Relaxed structures from a DFT study of H2O adsorbed on amorphous Si2N2O with 1.7 NH2, 3.4 OH and 3.4 NH per nm²

They can include metastable forms and reference structures, such as a clean host or a free molecule. Learned potentials proposed many of the starting structures, and made any amorphous part.

A slab (H26N38O19Si35), relaxed in r2SCAN+rVV10 with the first 43 atoms held:
118
Lattice="10.922 0 0 0.0679 10.7905 0 0 0 29" pbc="T T F"
H 0.708 9.594 5
H 10.115 7.177 5.79
N 0.896 10.101 5.853
H 7.609 5.787 5.981
H 4.85 7.588 6.139
H 3.106 3.447 6.18
H 0.412 4.178 6.151
H 6.426 8.573 6.28
H 3.903 5.499 6.486
H 7.761 3.693 6.649
O 9.733 1.228 6.785
H 4.053 0.94 6.923
N 7.094 8.241 6.956
Si 10.594 10.637 6.956
N 2.712 3.195 7.079
Si 4.576 6.609 7.206
Si 7.427 6.565 7.23
Si 10.137 7.73 7.165
N 9.49 9.339 7.226
N 7.232 0.273 7.261
Si 1.631 9.395 7.302
H 3.095 9.39 7.338
N 7.762 3.068 7.436
Si 1.142 3.917 7.402
H 6.286 0.528 7.525
Si 8.35 1.5 7.583
N 0.922 7.84 7.628
Si 3.59 1.934 7.909
Si 7.85 9.495 7.861
N 6.018 6.035 8.082
N 8.939 6.819 8.06
N 0.775 10.541 8.269
N 3.588 7.161 8.469
O 0.424 2.97 8.571
N 1.164 5.246 8.554
Si 1.85 6.815 8.665
O 4.874 2.335 8.835
O 2.588 1.441 9.069
Si 8.107 3.356 9.133
N 8.503 1.684 9.304
N 9.365 4.446 9.44
Si 9.002 6.091 9.548
Si 0.161 4.258 9.594
Si 1.453 0.444 9.61
N 7.654 9.659 9.621
Si 6.16 5.466 9.726
N 6.687 3.829 9.954
Si 3.834 7.184 10.189
Si 7.768 0.539 10.26
Si 5.565 2.569 10.289
O 10.333 6.611 10.293
N 2.102 7.262 10.346
O 2.443 10.039 10.275
N 7.521 6.313 10.375
O 4.796 5.898 10.497
N 0.42 1.042 10.883
N 6.266 1.111 10.972
O 4.394 8.38 11.146
Si 1.796 8.784 11.069
N 0.124 9.11 11.08
O 4.59 3.374 11.286
N 0.413 4.019 11.323
Si 7.959 9.217 11.339
Si 10.417 7.641 11.556
N 8.794 10.736 11.55
Si 10.465 10.619 11.695
Si 0.822 2.414 11.87
Si 7.992 6.412 12.014
N 8.817 7.912 11.981
N 2.447 2.228 12.3
Si 5.921 0.192 12.459
N 6.649 9.346 12.468
Si 3.659 3.387 12.58
Si 10.74 5.072 12.707
N 8.975 5.159 12.749
N 0.361 6.739 12.701
N 2.301 8.684 12.718
Si 3.974 8.988 12.66
N 4.313 10.695 12.753
O 3.147 4.829 13.087
N 6.825 6.424 13.234
O 10.907 2.148 13.27
O 10.73 10.479 13.318
Si 3.239 1.14 13.402
O 6.602 1.056 13.694
Si 6.417 8.057 13.7
Si 1.365 7.676 13.778
N 4.342 2.447 13.866
O 6.733 3.74 13.867
Si 7.687 5.049 13.949
N 4.757 8.215 13.951
N 0.589 4.577 14.16
Si 0.335 0.885 14.262
Si 5.964 2.398 14.403
H 4.212 7.488 14.412
N 2.029 0.694 14.509
H 0.315 3.687 14.547
Si 2.232 5.016 14.46
H 10.805 9.128 14.507
N 2.342 6.681 14.784
H 7.76 0.323 14.896
O 0.48 8.472 14.894
O 7.318 8.324 15.058
H 2.246 0.038 15.25
H 3.282 3.347 15.424
H 7.693 7.504 15.422
N 8.234 5.341 15.539
H 9.229 5.497 15.648
O 8.131 0.01 15.74
O 10.557 0.964 15.693
O 2.818 4.152 15.704
H 8.009 9.844 15.7
H 9.64 0.587 15.782
H 2.196 6.918 15.759
N 6.149 2.229 16.073
H 7.897 4.733 16.273
H 6.681 1.463 16.462
H 5.566 2.697 16.745

A slab (H26N38O19Si35), relaxed in r2SCAN+rVV10 with the first 43 atoms held:
118
Lattice="10.922 0 0 0.0679 10.7905 0 0 0 29" pbc="T T F"
H 0.708 9.594 5
H 10.115 7.177 5.79
N 0.896 10.101 5.853
H 7.609 5.787 5.981
H 4.85 7.588 6.139
H 3.106 3.447 6.18
H 0.412 4.178 6.151
H 6.426 8.573 6.28
H 3.903 5.499 6.486
H 7.761 3.693 6.649
O 9.733 1.228 6.785
H 4.053 0.94 6.923
N 7.094 8.241 6.956
Si 10.594 10.637 6.956
N 2.712 3.195 7.079
Si 4.576 6.609 7.206
Si 7.427 6.565 7.23
Si 10.137 7.73 7.165
N 9.49 9.339 7.226
N 7.232 0.273 7.261
Si 1.631 9.395 7.302
H 3.095 9.39 7.338
N 7.762 3.068 7.436
Si 1.142 3.917 7.402
H 6.286 0.528 7.525
Si 8.35 1.5 7.583
N 0.922 7.84 7.628
Si 3.59 1.934 7.909
Si 7.85 9.495 7.861
N 6.018 6.035 8.082
N 8.939 6.819 8.06
N 0.775 10.541 8.269
N 3.588 7.161 8.469
O 0.424 2.97 8.571
N 1.164 5.246 8.554
Si 1.85 6.815 8.665
O 4.874 2.335 8.835
O 2.588 1.441 9.069
Si 8.107 3.356 9.133
N 8.503 1.684 9.304
N 9.365 4.446 9.44
Si 9.002 6.091 9.548
Si 0.161 4.258 9.594
Si 1.456 0.442 9.609
N 7.652 9.657 9.615
Si 6.16 5.465 9.727
N 6.686 3.828 9.954
Si 3.833 7.18 10.189
Si 7.765 0.538 10.256
Si 5.566 2.565 10.291
O 10.334 6.61 10.291
N 2.102 7.259 10.347
O 2.447 10.036 10.273
N 7.522 6.311 10.379
O 4.796 5.894 10.497
N 0.428 1.041 10.887
N 6.264 1.106 10.966
O 4.389 8.376 11.146
Si 1.801 8.783 11.068
N 0.13 9.11 11.081
O 4.598 3.364 11.3
N 0.418 4.018 11.323
Si 7.958 9.214 11.328
N 8.795 10.731 11.539
Si 10.42 7.641 11.554
Si 10.463 10.617 11.69
Si 0.83 2.415 11.871
Si 7.997 6.413 12.018
N 8.82 7.913 11.977
N 2.451 2.231 12.32
N 6.639 9.34 12.44
Si 5.927 0.192 12.462
Si 3.675 3.379 12.599
Si 10.743 5.071 12.705
N 8.978 5.157 12.748
N 0.362 6.739 12.701
N 2.304 8.682 12.721
Si 3.977 8.989 12.661
N 4.312 10.694 12.76
O 3.163 4.825 13.1
O 10.903 2.151 13.266
N 6.843 6.436 13.254
O 10.717 10.477 13.318
Si 3.24 1.136 13.419
O 6.612 1.035 13.69
Si 6.425 8.075 13.683
Si 1.368 7.673 13.776
N 4.35 2.437 13.893
O 6.733 3.735 13.854
Si 7.691 5.04 13.952
N 4.765 8.215 13.953
N 0.592 4.576 14.159
Si 0.318 0.886 14.253
Si 5.994 2.372 14.398
H 4.229 7.474 14.401
N 2.011 0.688 14.515
H 0.323 3.68 14.534
Si 2.235 5.012 14.463
H 10.812 9.129 14.481
N 2.341 6.679 14.785
O 0.479 8.476 14.889
O 7.344 8.417 15.018
H 2.218 0.007 15.237
H 3.318 3.364 15.414
H 7.753 7.623 15.397
N 8.245 5.302 15.544
H 9.243 5.449 15.644
O 10.517 0.981 15.678
O 2.814 4.142 15.707
H 9.614 0.615 15.81
H 2.198 6.918 15.761
H 7.88 9.932 15.772
N 6.219 2.219 16.069
H 7.919 4.657 16.253
O 8.222 10.654 16.343
H 6.747 1.431 16.421
H 5.591 2.617 16.745
H 8.474 10.214 17.16
